Relaxed point defects in SrWO4 (I41/a)

Each is one defect in a periodic cell, named by the atoms that it adds and removes. Nearby atoms may have rearranged, and its site needn't be the most stable one. Unless it was free, the lattice is the bulk crystal's, which may come from another functional.

One interstitial Ag atom (AgO16Sr4W4, net moment 1 μB), relaxed in r2SCAN with the lattice free:
25
Lattice="2.7168 -2.601 6.0611 0.0124 -0.1281 -12.2024 5.6723 5.5622 0.0559" pbc="T T T"
O 3.582 2.827 -9.797
O 1.994 -0.096 -9.689
Sr 2.793 1.43 -7.72
W 5.742 4.066 -7.492
O 1.319 -0.602 -6.61
O 4.379 3.328 -6.575
O 4.62 0.439 -6.054
O 6.866 2.274 -5.881
W 5.607 1.467 -4.822
Sr 2.568 -1.689 -4.655
Ag 2.971 1.226 -4.34
O 5.141 2.87 -3.758
O 0.756 0.104 -3.687
O 7.7 2.737 -2.416
O 3.427 0.213 -2.262
Sr 5.709 4.157 -1.591
W 2.77 1.551 -1.229
O 4.3 2.202 -0.518
O 1.461 0.616 -0.375
O 3.955 -0.429 0.446
O 7.01 3.559 0.573
W 2.658 -1.21 1.428
Sr 5.671 1.664 1.54
O 4.843 0.084 3.574
O 6.446 3.007 3.575
